Relaxed structures from a DFT study of V on Ru's site at the coherent twin boundary on (10-12) in Ru (P63/mmc)

They can include metastable forms and reference structures, such as a clean host or a free molecule. Learned potentials proposed many of the starting structures, and made any amorphous part.

A guest at one site (Ru263V), relaxed in r2SCAN:
264
Lattice="8.1128 -6.3332 0 8.1128 6.3332 0 0 0 34.8499" pbc="T T T"
Ru 2.702 -0.395 0.464
Ru 5.409 -0.397 0.462
Ru 8.113 -0.405 0.46
Ru 10.816 -0.397 0.462
Ru 13.523 -0.395 0.464
Ru 8.113 5.952 0.461
Ru 5.412 -4.154 0.986
Ru 10.814 -4.154 0.986
V 8.113 -4.144 0.982
Ru 5.407 2.187 0.979
Ru 8.113 2.186 0.978
Ru 10.818 2.187 0.979
Ru 4.058 -2.139 2.018
Ru 6.766 -2.149 2.015
Ru 9.459 -2.149 2.015
Ru 12.168 -2.139 2.018
Ru 6.763 4.194 2.017
Ru 9.463 4.194 2.017
Ru 1.357 0.459 2.553
Ru 4.056 0.455 2.559
Ru 6.767 0.457 2.559
Ru 9.459 0.457 2.559
Ru 12.17 0.455 2.559
Ru 14.869 0.459 2.553
Ru 5.412 -3.862 3.611
Ru 8.113 -3.858 3.605
Ru 10.814 -3.862 3.611
Ru 5.408 2.473 3.614
Ru 8.113 2.472 3.613
Ru 10.818 2.473 3.614
Ru 2.703 -1.273 4.113
Ru 5.41 -1.273 4.115
Ru 8.113 -1.281 4.098
Ru 10.816 -1.273 4.115
Ru 13.522 -1.273 4.113
Ru 8.113 5.064 4.109
Ru 1.351 0.718 5.188
Ru 4.055 0.719 5.189
Ru 6.761 0.718 5.187
Ru 9.465 0.718 5.187
Ru 12.17 0.719 5.189
Ru 14.874 0.718 5.188
Ru 4.054 -3.032 5.717
Ru 6.759 -3.03 5.722
Ru 9.467 -3.03 5.722
Ru 12.172 -3.032 5.717
Ru 6.76 3.299 5.718
Ru 9.465 3.299 5.718
Ru 2.703 -1.038 6.691
Ru 5.409 -1.035 6.686
Ru 8.113 -1.035 6.687
Ru 10.817 -1.035 6.686
Ru 13.522 -1.038 6.691
Ru 8.113 5.298 6.688
Ru 8.113 -4.636 7.331
Ru 2.704 1.693 7.331
Ru 5.408 1.696 7.33
Ru 8.113 1.687 7.323
Ru 10.817 1.696 7.33
Ru 13.522 1.693 7.331
Ru 4.056 -2.748 8.64
Ru 6.76 -2.748 8.641
Ru 9.465 -2.748 8.641
Ru 12.169 -2.748 8.64
Ru 1.35 -0.158 8.639
Ru 4.059 -0.159 8.638
Ru 6.757 -0.159 8.639
Ru 9.468 -0.159 8.639
Ru 12.167 -0.159 8.638
Ru 14.876 -0.158 8.639
Ru 6.761 3.586 8.642
Ru 9.465 3.586 8.642
Ru 8.113 -4.638 9.949
Ru 2.704 1.693 9.95
Ru 5.409 1.694 9.948
Ru 10.817 1.694 9.948
Ru 13.522 1.693 9.95
Ru 8.113 1.691 9.95
Ru 2.704 -1.035 10.589
Ru 5.408 -1.035 10.591
Ru 8.113 -1.033 10.589
Ru 10.818 -1.035 10.591
Ru 13.521 -1.035 10.589
Ru 8.113 5.299 10.591
Ru 4.056 -3.033 11.559
Ru 6.761 -3.032 11.559
Ru 9.465 -3.032 11.559
Ru 12.169 -3.033 11.559
Ru 6.761 3.3 11.558
Ru 9.465 3.3 11.558
Ru 1.352 0.719 12.091
Ru 4.056 0.719 12.09
Ru 6.761 0.719 12.091
Ru 9.465 0.719 12.091
Ru 12.169 0.719 12.09
Ru 14.873 0.719 12.091
Ru 2.704 -1.271 13.169
Ru 5.409 -1.271 13.169
Ru 8.113 -1.271 13.169
Ru 10.817 -1.271 13.169
Ru 13.521 -1.271 13.169
Ru 8.113 5.062 13.169
Ru 5.408 -3.86 13.664
Ru 8.113 -3.86 13.663
Ru 10.817 -3.86 13.664
Ru 5.409 2.474 13.663
Ru 8.113 2.474 13.663
Ru 10.817 2.474 13.663
Ru 1.352 0.455 14.721
Ru 4.056 0.455 14.721
Ru 6.761 0.455 14.721
Ru 9.465 0.455 14.721
Ru 12.169 0.455 14.721
Ru 14.873 0.455 14.721
Ru 4.056 -2.138 15.262
Ru 6.761 -2.138 15.262
Ru 9.465 -2.138 15.262
Ru 12.169 -2.138 15.262
Ru 6.761 4.195 15.262
Ru 9.465 4.195 15.262
Ru 5.408 -4.146 16.299
Ru 8.113 -4.147 16.299
Ru 10.817 -4.146 16.299
Ru 5.409 2.187 16.299
Ru 8.113 2.187 16.299
Ru 10.817 2.187 16.299
Ru 2.704 -0.397 16.818
Ru 5.409 -0.397 16.818
Ru 8.113 -0.397 16.818
Ru 10.817 -0.397 16.818
Ru 13.521 -0.397 16.818
Ru 8.113 5.936 16.818
Ru 4.056 -2.417 17.885
Ru 6.761 -2.417 17.885
Ru 9.465 -2.417 17.885
Ru 12.169 -2.417 17.885
Ru 6.761 3.916 17.885
Ru 9.465 3.916 17.885
Ru 6.761 -5.002 18.405
Ru 9.465 -5.002 18.405
Ru 4.056 1.332 18.405
Ru 6.761 1.332 18.405
Ru 9.465 1.332 18.405
Ru 12.169 1.332 18.405
Ru 2.704 -0.676 19.442
Ru 5.409 -0.677 19.442
Ru 8.113 -0.676 19.442
Ru 10.817 -0.677 19.442
Ru 13.521 -0.676 19.442
Ru 8.113 5.656 19.442
Ru 5.409 -3.27 19.983
Ru 8.113 -3.27 19.983
Ru 10.817 -3.27 19.983
Ru 5.409 3.064 19.983
Ru 8.113 3.064 19.982
Ru 10.817 3.064 19.983
Ru 1.352 1.045 21.04
Ru 4.056 1.045 21.04
Ru 6.761 1.045 21.04
Ru 9.465 1.045 21.04
Ru 12.169 1.045 21.04
Ru 14.874 1.045 21.04
Ru 4.056 -1.544 21.535
Ru 6.761 -1.544 21.535
Ru 9.465 -1.544 21.535
Ru 12.169 -1.544 21.535
Ru 6.761 4.789 21.535
Ru 9.465 4.789 21.535
Ru 5.409 -3.534 22.613
Ru 8.113 -3.534 22.613
Ru 10.817 -3.534 22.613
Ru 5.409 2.799 22.613
Ru 8.113 2.799 22.613
Ru 10.817 2.799 22.613
Ru 8.113 -6.116 23.146
Ru 2.704 0.218 23.145
Ru 5.408 0.218 23.145
Ru 8.113 0.218 23.145
Ru 10.817 0.218 23.145
Ru 13.521 0.218 23.145
Ru 4.056 -1.78 24.114
Ru 6.76 -1.78 24.114
Ru 9.465 -1.78 24.114
Ru 12.169 -1.78 24.114
Ru 6.76 4.553 24.114
Ru 9.465 4.553 24.114
Ru 6.76 -4.509 24.755
Ru 9.465 -4.509 24.755
Ru 4.056 1.825 24.755
Ru 6.761 1.825 24.753
Ru 9.465 1.825 24.753
Ru 12.17 1.825 24.755
Ru 5.408 -2.657 26.065
Ru 8.113 -2.656 26.064
Ru 10.817 -2.657 26.065
Ru 2.704 -0.067 26.066
Ru 5.409 -0.068 26.062
Ru 8.113 -0.065 26.065
Ru 10.817 -0.068 26.062
Ru 13.521 -0.067 26.066
Ru 5.409 3.677 26.066
Ru 8.113 3.677 26.066
Ru 10.817 3.677 26.066
Ru 8.113 6.266 26.063
Ru 6.761 -4.509 27.374
Ru 9.465 -4.509 27.374
Ru 4.057 1.823 27.374
Ru 6.761 1.823 27.372
Ru 9.465 1.823 27.372
Ru 12.168 1.823 27.374
Ru 4.055 -1.781 28.015
Ru 6.761 -1.782 28.016
Ru 9.465 -1.782 28.016
Ru 12.17 -1.781 28.015
Ru 6.761 4.554 28.016
Ru 9.464 4.554 28.016
Ru 8.113 -6.114 28.988
Ru 2.706 0.218 28.984
Ru 5.409 0.217 28.985
Ru 8.113 0.218 28.983
Ru 10.817 0.217 28.985
Ru 13.519 0.218 28.984
Ru 5.409 -3.532 29.515
Ru 8.113 -3.534 29.517
Ru 10.816 -3.532 29.515
Ru 5.409 2.798 29.518
Ru 8.113 2.804 29.52
Ru 10.817 2.798 29.518
Ru 4.057 -1.546 30.593
Ru 6.761 -1.544 30.595
Ru 9.465 -1.544 30.595
Ru 12.169 -1.546 30.593
Ru 6.761 4.79 30.596
Ru 9.465 4.79 30.596
Ru 1.349 1.043 31.086
Ru 4.058 1.041 31.092
Ru 6.759 1.045 31.088
Ru 9.466 1.045 31.088
Ru 12.168 1.041 31.092
Ru 14.877 1.043 31.086
Ru 5.408 -3.271 32.147
Ru 10.818 -3.271 32.147
Ru 8.113 3.065 32.146
Ru 8.113 -3.27 32.154
Ru 5.408 3.065 32.151
Ru 10.818 3.065 32.151
Ru 2.704 -0.681 32.687
Ru 5.407 -0.676 32.687
Ru 8.113 -0.678 32.689
Ru 10.818 -0.676 32.687
Ru 13.522 -0.681 32.687
Ru 8.113 5.668 32.698
Ru 6.767 -5 33.733
Ru 9.458 -5 33.733
Ru 4.054 1.332 33.725
Ru 6.761 1.329 33.724
Ru 9.464 1.329 33.724
Ru 12.172 1.332 33.725
Ru 4.057 -2.418 34.245
Ru 6.769 -2.418 34.244
Ru 9.457 -2.418 34.244
Ru 12.168 -2.418 34.245
Ru 6.761 3.914 34.24
Ru 9.465 3.914 34.24

A guest at one site (Ru263V), relaxed in r2SCAN:
264
Lattice="8.1128 -6.3332 0 8.1128 6.3332 0 0 0 34.8499" pbc="T T T"
Ru 2.705 -0.398 0.462
Ru 5.411 -0.393 0.455
V 8.113 -0.393 0.465
Ru 10.815 -0.393 0.455
Ru 13.52 -0.398 0.462
Ru 8.113 5.936 0.463
Ru 5.409 -4.145 0.98
Ru 8.113 -4.141 0.982
Ru 10.817 -4.145 0.98
Ru 5.41 2.183 0.978
Ru 8.113 2.175 0.98
Ru 10.815 2.183 0.978
Ru 4.056 -2.139 2.016
Ru 6.768 -2.14 2.017
Ru 9.457 -2.14 2.017
Ru 12.169 -2.139 2.016
Ru 6.758 4.195 2.022
Ru 9.467 4.195 2.022
Ru 6.766 0.453 2.546
Ru 9.459 0.453 2.546
Ru 1.351 0.457 2.558
Ru 4.058 0.454 2.557
Ru 12.168 0.454 2.557
Ru 14.875 0.457 2.558
Ru 5.408 -3.86 3.617
Ru 8.113 -3.858 3.615
Ru 10.817 -3.86 3.617
Ru 5.407 2.479 3.616
Ru 8.113 2.461 3.605
Ru 10.818 2.479 3.616
Ru 2.704 -1.271 4.107
Ru 5.408 -1.269 4.108
Ru 8.113 -1.27 4.103
Ru 10.817 -1.269 4.108
Ru 13.521 -1.271 4.107
Ru 8.113 5.06 4.109
Ru 1.354 0.717 5.19
Ru 4.056 0.722 5.186
Ru 6.763 0.718 5.191
Ru 9.463 0.718 5.191
Ru 12.17 0.722 5.186
Ru 14.872 0.717 5.19
Ru 4.057 -3.032 5.722
Ru 6.761 -3.033 5.721
Ru 9.464 -3.033 5.721
Ru 12.169 -3.032 5.722
Ru 6.76 3.299 5.716
Ru 9.466 3.299 5.716
Ru 2.705 -1.035 6.687
Ru 5.408 -1.037 6.689
Ru 8.113 -1.032 6.685
Ru 10.818 -1.037 6.689
Ru 13.521 -1.035 6.687
Ru 8.113 5.292 6.685
Ru 8.113 -4.636 7.331
Ru 2.704 1.695 7.33
Ru 5.407 1.696 7.331
Ru 8.113 1.694 7.327
Ru 10.819 1.696 7.331
Ru 13.522 1.695 7.33
Ru 4.057 -2.748 8.641
Ru 6.76 -2.748 8.641
Ru 9.465 -2.748 8.641
Ru 12.169 -2.748 8.641
Ru 1.35 -0.158 8.638
Ru 4.058 -0.159 8.639
Ru 6.76 -0.159 8.639
Ru 9.466 -0.159 8.639
Ru 12.168 -0.159 8.639
Ru 14.876 -0.158 8.638
Ru 6.76 3.585 8.641
Ru 9.466 3.585 8.641
Ru 8.113 -4.64 9.949
Ru 5.409 1.693 9.948
Ru 8.113 1.693 9.947
Ru 10.817 1.693 9.948
Ru 2.705 1.692 9.951
Ru 13.521 1.692 9.951
Ru 2.704 -1.034 10.589
Ru 5.408 -1.035 10.59
Ru 8.113 -1.035 10.589
Ru 10.817 -1.035 10.59
Ru 13.522 -1.034 10.589
Ru 8.113 5.298 10.589
Ru 4.056 -3.033 11.559
Ru 6.76 -3.033 11.559
Ru 9.465 -3.033 11.559
Ru 12.169 -3.033 11.559
Ru 6.761 3.3 11.558
Ru 9.465 3.3 11.558
Ru 1.352 0.719 12.09
Ru 4.056 0.719 12.09
Ru 6.761 0.719 12.09
Ru 9.465 0.719 12.09
Ru 12.169 0.719 12.09
Ru 14.874 0.719 12.09
Ru 2.704 -1.271 13.169
Ru 5.409 -1.271 13.169
Ru 8.113 -1.271 13.169
Ru 10.817 -1.271 13.169
Ru 13.522 -1.271 13.169
Ru 8.113 5.062 13.169
Ru 5.409 -3.86 13.664
Ru 8.113 -3.86 13.663
Ru 10.817 -3.86 13.664
Ru 5.409 2.473 13.663
Ru 8.113 2.473 13.663
Ru 10.817 2.473 13.663
Ru 1.352 0.454 14.721
Ru 4.056 0.454 14.721
Ru 6.761 0.454 14.721
Ru 9.465 0.454 14.721
Ru 12.169 0.454 14.721
Ru 14.873 0.454 14.721
Ru 4.056 -2.138 15.262
Ru 6.761 -2.139 15.262
Ru 9.465 -2.139 15.262
Ru 12.169 -2.138 15.262
Ru 6.761 4.195 15.262
Ru 9.465 4.195 15.262
Ru 5.409 -4.147 16.299
Ru 8.113 -4.147 16.299
Ru 10.817 -4.147 16.299
Ru 5.409 2.186 16.299
Ru 8.113 2.187 16.299
Ru 10.817 2.186 16.299
Ru 2.704 -0.398 16.819
Ru 5.409 -0.398 16.818
Ru 8.113 -0.398 16.819
Ru 10.817 -0.398 16.818
Ru 13.521 -0.398 16.819
Ru 8.113 5.936 16.818
Ru 4.056 -2.418 17.885
Ru 6.761 -2.418 17.885
Ru 9.465 -2.418 17.885
Ru 12.169 -2.418 17.885
Ru 6.761 3.916 17.885
Ru 9.465 3.916 17.885
Ru 6.761 -5.002 18.405
Ru 9.465 -5.002 18.405
Ru 4.056 1.331 18.405
Ru 6.761 1.331 18.405
Ru 9.465 1.331 18.405
Ru 12.169 1.331 18.405
Ru 2.704 -0.677 19.442
Ru 5.409 -0.677 19.442
Ru 8.113 -0.677 19.442
Ru 10.817 -0.677 19.442
Ru 13.521 -0.677 19.442
Ru 8.113 5.656 19.442
Ru 5.409 -3.27 19.983
Ru 8.113 -3.27 19.983
Ru 10.817 -3.27 19.983
Ru 5.409 3.063 19.983
Ru 8.113 3.063 19.983
Ru 10.817 3.063 19.983
Ru 1.352 1.045 21.041
Ru 4.056 1.045 21.04
Ru 6.761 1.045 21.04
Ru 9.465 1.045 21.04
Ru 12.169 1.045 21.04
Ru 14.874 1.045 21.041
Ru 4.056 -1.544 21.535
Ru 6.761 -1.544 21.535
Ru 9.465 -1.544 21.535
Ru 12.169 -1.544 21.535
Ru 6.761 4.789 21.535
Ru 9.465 4.789 21.535
Ru 5.409 -3.534 22.614
Ru 8.113 -3.534 22.613
Ru 10.817 -3.534 22.614
Ru 5.408 2.799 22.614
Ru 8.113 2.799 22.614
Ru 10.817 2.799 22.614
Ru 8.113 -6.116 23.146
Ru 2.704 0.218 23.145
Ru 5.408 0.218 23.145
Ru 8.113 0.218 23.145
Ru 10.817 0.218 23.145
Ru 13.521 0.218 23.145
Ru 4.057 -1.781 24.114
Ru 6.761 -1.78 24.114
Ru 9.465 -1.78 24.114
Ru 12.169 -1.781 24.114
Ru 6.761 4.553 24.114
Ru 9.465 4.553 24.114
Ru 6.76 -4.509 24.755
Ru 9.466 -4.509 24.755
Ru 4.056 1.825 24.755
Ru 6.76 1.824 24.755
Ru 9.465 1.824 24.755
Ru 12.17 1.825 24.755
Ru 5.409 -2.656 26.066
Ru 8.113 -2.657 26.066
Ru 10.817 -2.656 26.066
Ru 2.704 -0.067 26.067
Ru 5.409 -0.067 26.064
Ru 8.113 -0.068 26.064
Ru 10.817 -0.067 26.064
Ru 13.522 -0.067 26.067
Ru 5.409 3.677 26.065
Ru 8.113 3.676 26.065
Ru 10.817 3.677 26.065
Ru 8.113 6.265 26.061
Ru 6.76 -4.511 27.374
Ru 9.465 -4.511 27.374
Ru 4.057 1.824 27.375
Ru 6.761 1.823 27.374
Ru 9.465 1.823 27.374
Ru 12.169 1.824 27.375
Ru 4.056 -1.781 28.017
Ru 6.761 -1.78 28.015
Ru 9.465 -1.78 28.015
Ru 12.17 -1.781 28.017
Ru 6.762 4.555 28.015
Ru 9.464 4.555 28.015
Ru 8.113 -6.111 28.991
Ru 2.704 0.218 28.984
Ru 5.408 0.219 28.983
Ru 8.113 0.217 28.984
Ru 10.818 0.219 28.983
Ru 13.522 0.218 28.984
Ru 5.409 -3.533 29.519
Ru 8.113 -3.533 29.517
Ru 10.816 -3.533 29.519
Ru 5.409 2.8 29.514
Ru 8.113 2.798 29.518
Ru 10.817 2.8 29.514
Ru 4.055 -1.547 30.598
Ru 6.757 -1.549 30.594
Ru 9.468 -1.549 30.594
Ru 12.171 -1.547 30.598
Ru 6.761 4.789 30.594
Ru 9.465 4.789 30.594
Ru 1.351 1.047 31.091
Ru 4.057 1.042 31.089
Ru 6.761 1.044 31.089
Ru 9.464 1.044 31.089
Ru 12.168 1.042 31.089
Ru 14.874 1.047 31.091
Ru 5.409 -3.269 32.141
Ru 10.817 -3.269 32.141
Ru 5.409 3.064 32.145
Ru 8.113 3.062 32.149
Ru 10.817 3.064 32.145
Ru 8.113 -3.258 32.159
Ru 2.704 -0.677 32.688
Ru 5.412 -0.676 32.691
Ru 8.113 -0.677 32.697
Ru 10.814 -0.676 32.691
Ru 13.522 -0.677 32.688
Ru 8.113 5.656 32.689
Ru 6.766 -5.006 33.724
Ru 9.46 -5.006 33.724
Ru 4.057 1.33 33.725
Ru 6.755 1.325 33.729
Ru 9.47 1.325 33.729
Ru 12.169 1.33 33.725
Ru 4.057 -2.419 34.243
Ru 6.768 -2.41 34.246
Ru 9.458 -2.41 34.246
Ru 12.169 -2.419 34.243
Ru 6.762 3.914 34.245
Ru 9.463 3.914 34.245
